Relaxed structures: P-31m SrSb2O6(10-11) on R-3m MgB9N(10-11)

1 cell of SrSb2O6(10-11) on 1 of MgB9N(10-11), with [1-210] along [1-210]; the film is strained by +3.6% and −2.8% in the plane and −0.4% along its normal. The learned potential PET-MAD placed the film on the substrate, for up to three pairs of terminations. DFT then relaxed up to 6 Å on each side of the interface, with the rest of the substrate held and the rest of the film rigid, and the same atoms of each slab alone.

The interface (72 B, 8 Mg, 8 N, 36 O, 12 Sb and 6 Sr atoms), relaxed in r2SCAN+rVV10:
142
Lattice="5.4759 0 0 -2.7379 6.8397 0 0 0 51.2" pbc="T T F"
B 0 3.509 6.622
B 1.938 5.949 6.725
B -1.937 5.95 6.725
B -0.003 0.468 6.77
N 2.739 2.497 6.87
Mg 2.743 0.503 7.091
B -0.9 4.781 7.292
B 0.905 4.779 7.295
B 0.001 2.02 7.403
B 1.503 3.036 7.355
B 3.973 3.034 7.358
B 0.001 5.128 8.819
B -0.881 2.347 8.946
B 0.882 2.346 8.945
B -1.452 4.062 8.88
B 1.454 4.061 8.88
Mg 2.738 6.588 9.121
N 2.739 4.525 9.518
B 0 6.608 9.611
B 1.866 1.265 9.779
B 3.609 1.268 9.781
B 0.001 3.638 9.816
B 2.738 4.572 11.019
B 1.867 0.094 11.077
B 3.609 0.094 11.077
B 2.738 1.615 11.233
N 0 3.639 11.342
Mg 0 1.61 11.824
B -1.853 5.843 11.918
B 1.853 5.843 11.918
B 2.738 3.097 12.045
B -1.283 4.141 11.985
B 1.283 4.141 11.985
B 2.738 6.198 13.41
B 1.853 3.452 13.537
B 3.623 3.452 13.537
B -1.283 5.154 13.47
B 1.283 5.154 13.47
Mg 2.738 0.846 13.631
N 0 5.656 14.113
B 0 0.841 14.222
B -0.871 2.362 14.378
B 0.871 2.362 14.378
B 2.738 4.723 14.436
B 0 5.668 15.633
B 0.871 1.19 15.691
B 4.604 1.19 15.691
B 0 2.711 15.846
N 2.738 4.735 15.956
Mg 2.738 2.706 16.438
B 1.853 0.1 16.532
B 3.623 0.1 16.532
B -1.455 5.237 16.598
B 1.455 5.237 16.598
B 0 4.193 16.659
B 2.738 0.454 18.024
B -1.455 6.25 18.084
B 1.455 6.25 18.084
Mg 0 1.942 18.244
B -0.885 4.548 18.151
B 0.885 4.548 18.151
N 2.738 6.752 18.726
B 2.738 1.937 18.836
B 1.867 3.458 18.992
B 3.609 3.458 18.992
B 0 5.819 19.05
B 2.743 6.76 20.247
B 1.881 2.278 20.312
B 3.617 2.293 20.3
B 2.733 3.803 20.461
N -0.002 5.845 20.565
Mg -0.01 3.809 20.992
B 4.605 1.208 21.138
B 0.903 1.194 21.164
B -1.283 6.317 21.229
B 1.29 6.334 21.188
B 2.729 5.277 21.273
B 4.013 0.487 22.648
B 0.017 1.548 22.643
B 1.491 0.47 22.737
B 1.845 5.652 22.747
B -1.854 5.585 22.794
Mg 2.886 2.865 22.942
N 2.779 0.863 23.392
B -0.004 3.011 23.535
B -0.855 4.396 23.457
B -0.022 0.1 23.634
B 0.828 4.624 23.604
O 1.328 3.387 24.202
O 5.102 0.344 25
Sb 0.264 6.415 25.364
O 2.062 1.134 26.203
Sr 3.003 3.379 26.376
O -1.322 5.523 26.463
Sb 0.373 0.294 26.846
O 1.419 6.173 27.149
O -0.396 2.118 27.237
O 1.864 3.282 28.556
O 0.87 0.449 28.763
Sb 0.2 2.285 29.132
O -0.874 3.957 29.351
Sr 0.286 6.154 29.55
O 3.98 1.578 29.947
Sb 2.938 3.253 30.235
O 2.282 5.079 30.697
O 1.251 2.306 30.813
O -0.848 6.154 32
O 3.597 3.379 32.116
Sb 2.942 5.207 32.578
O 4.619 0.036 32.859
Sr 0.2 2.258 33.139
O 1.261 4.477 33.42
Sb 0.2 6.145 33.699
O 2.282 1.132 34.161
O -1.486 5.198 34.277
O -0.848 2.207 35.464
O 0.859 6.272 35.58
Sb 2.942 1.26 36.041
O 1.881 2.929 36.322
Sr 2.938 5.15 36.603
O 1.261 0.53 36.883
Sb 0.2 2.198 37.162
O -0.456 4.025 37.624
O 3.989 1.251 37.74
O 1.89 5.1 38.927
O 0.859 2.325 39.043
Sb 0.204 4.152 39.505
O -0.857 5.822 39.786
Sr 2.96 1.191 40.009
O 3.988 3.429 40.333
Sb 2.938 5.099 40.638
O 4.976 0.061 41.125
O 1.24 4.163 41.217
O 1.864 1.182 42.239
O -1.877 5.223 42.518
Sb 0.225 0.226 42.992
O -0.777 1.952 43.226
Sr 0.361 4.135 43.565
Sb 2.897 1.328 43.902
O 1.254 6.477 43.905
O 1.371 0.223 44.592
O 2.387 2.982 44.582

The strained slab of P-31m SrSb2O6(10-11) alone (36 O, 12 Sb and 6 Sr atoms), relaxed in r2SCAN+rVV10:
54
Lattice="5.4759 0 0 -2.7379 6.8397 0 0 0 33.6" pbc="T T F"
O 4.579 0.306 7.099
O 0.815 4.405 7.11
O 1.954 0.897 7.774
Sb 0.313 6.054 7.79
Sr 2.851 3.241 8.106
O -1.488 5.427 8.469
Sb 0.249 0.307 8.694
O -0.378 2.152 9.155
O 1.343 6.2 9.448
O 1.972 3.214 10.458
O 0.971 0.478 10.553
Sb 0.274 2.28 11.035
O -0.778 3.945 11.339
Sr 0.247 6.186 11.671
O 4.076 1.557 11.89
Sb 3.008 3.219 12.166
O 2.352 5.045 12.628
O 1.321 2.272 12.744
O -0.779 6.12 13.931
O 3.666 3.345 14.046
Sb 3.011 5.173 14.508
O 4.689 0.003 14.789
Sr 0.269 2.224 15.07
O 1.331 4.443 15.35
Sb 0.27 6.112 15.63
O 2.352 1.098 16.091
O -1.417 5.165 16.207
O -0.779 2.173 17.394
O 0.928 6.238 17.51
Sb 3.011 1.226 17.972
O 1.951 2.895 18.253
Sr 3.007 5.117 18.533
O 1.331 0.496 18.814
Sb 0.27 2.165 19.093
O -0.386 3.991 19.555
O 4.059 1.218 19.671
O 1.959 5.066 20.858
O 0.928 2.291 20.974
Sb 0.273 4.119 21.435
O -0.787 5.788 21.716
Sr 3.029 1.157 21.94
O 4.057 3.396 22.264
Sb 3.008 5.065 22.569
O 5.046 0.027 23.056
O 1.31 4.129 23.147
O 1.933 1.148 24.169
O -1.807 5.19 24.449
Sb 0.295 0.192 24.922
O -0.708 1.918 25.156
Sr 0.431 4.101 25.496
Sb 2.967 1.294 25.833
O 1.323 6.443 25.835
O 1.44 0.19 26.522
O 2.457 2.948 26.512

The interface (72 B, 8 Mg, 8 N, 36 O, 12 Sb and 6 Sr atoms), relaxed in r2SCAN+rVV10:
142
Lattice="5.4759 0 0 -2.7379 6.8397 0 0 0 51.2" pbc="T T F"
B 2.741 3.965 6.597
B 1.91 1.236 6.699
B 3.565 1.236 6.698
B 1.347 2.937 6.652
B 4.13 2.938 6.652
Mg -0.01 5.531 6.845
N 0.002 3.392 7.138
B 2.738 5.515 7.206
B 0.849 0.159 7.372
B 4.624 0.156 7.372
B 2.738 2.495 7.591
B 0.001 3.464 8.679
B -1.873 5.848 8.719
B 1.875 5.846 8.719
B 0 0.511 8.873
N 2.739 2.559 9.088
Mg 2.738 0.518 9.422
B -0.884 4.764 9.56
B 0.885 4.764 9.561
B 0.001 1.99 9.7
B 1.454 3.056 9.67
B 4.023 3.057 9.67
B -1.455 4.058 11.12
B 1.455 4.058 11.12
B 0 5.102 11.059
B -0.885 2.356 11.186
B 0.885 2.356 11.186
Mg 2.738 6.589 11.28
N 2.738 4.56 11.762
B 0 6.584 11.872
B 1.867 1.266 12.028
B 3.609 1.266 12.028
B 0 3.627 12.086
B 1.867 0.094 13.34
B 3.609 0.094 13.34
B 2.738 4.572 13.282
B 2.738 1.615 13.496
N 0 3.639 13.606
Mg 0 1.61 14.088
B -1.283 4.141 14.248
B 1.283 4.141 14.248
B -1.853 5.843 14.181
B 1.853 5.843 14.181
B 2.738 3.097 14.309
B -1.283 5.154 15.734
B 1.283 5.154 15.734
B 2.738 6.198 15.673
B 1.853 3.452 15.8
B 3.623 3.452 15.8
Mg 2.738 0.846 15.894
N 0 5.656 16.376
B 0 0.841 16.486
B -0.871 2.362 16.642
B 0.871 2.362 16.642
B 2.738 4.723 16.7
B 0 5.668 17.896
B 0.871 1.19 17.954
B 4.604 1.19 17.954
B 0 2.711 18.11
N 2.738 4.735 18.22
Mg 2.738 2.706 18.702
B 1.853 0.1 18.795
B 3.623 0.1 18.795
B 0 4.193 18.922
B -1.455 5.237 18.862
B 1.455 5.237 18.862
B 2.737 0.458 20.288
B -1.451 6.244 20.338
B 1.46 6.25 20.343
B -0.893 4.54 20.415
B 0.884 4.545 20.415
Mg -0.019 1.962 20.549
N 2.752 6.744 20.983
B 2.708 1.932 21.106
B 1.843 3.443 21.249
B 3.592 3.448 21.252
B 0.008 5.812 21.301
B -2.718 6.818 22.489
B 1.847 2.315 22.615
B 3.569 2.275 22.591
B 2.724 3.82 22.7
N 0.01 5.978 22.822
Mg -0.048 3.717 23.323
B 2.686 5.335 23.403
B -1.229 6.456 23.406
B 1.277 6.527 23.38
B 4.588 1.227 23.457
B 0.79 1.337 23.55
O 1.512 0.445 24.574
O -0.619 4.029 25.163
Sb 3.039 5.068 25.605
O 2.04 3.422 26.065
Sr 3.19 1.238 26.224
O 1.407 5.84 26.603
Sb 0.355 4.188 26.861
O -0.31 2.361 27.309
O -1.34 5.231 27.268
O 2.034 1.279 28.569
O 0.951 4.062 28.749
Sb 0.342 2.208 29.173
O 4.763 0.543 29.444
Sr 3.086 5.168 29.688
O 4.126 2.933 29.995
Sb 3.076 1.266 30.271
O -0.318 6.279 30.733
O 1.389 2.213 30.849
O 2.027 5.204 32.036
O 3.734 1.139 32.152
Sb 0.341 6.151 32.613
O -0.719 4.482 32.895
Sr 0.337 2.261 33.175
O 1.398 0.042 33.456
Sb 3.076 5.213 33.735
O 2.42 3.386 34.197
O 1.389 6.16 34.313
O -0.711 2.311 35.5
O -1.742 5.086 35.615
Sb 3.079 3.259 36.077
O 2.019 1.589 36.358
Sr 0.337 6.208 36.639
O 1.398 3.989 36.919
Sb 0.338 2.32 37.198
O 5.157 0.494 37.66
O 4.127 3.267 37.776
O -0.711 6.258 38.963
O 0.996 2.194 39.079
Sb 0.341 0.366 39.54
O 2.019 5.536 39.822
Sr 3.097 3.328 40.045
O 4.125 1.089 40.369
Sb 0.338 6.259 40.674
O -0.362 4.457 41.161
O 1.377 0.356 41.252
O 2.001 3.336 42.275
O 0.999 6.135 42.554
Sb 0.362 4.292 43.027
O -0.64 2.566 43.262
Sr 0.498 0.383 43.601
Sb 3.034 3.191 43.938
O -1.347 4.881 43.941
O 2.525 1.536 44.618
O 1.508 4.295 44.628
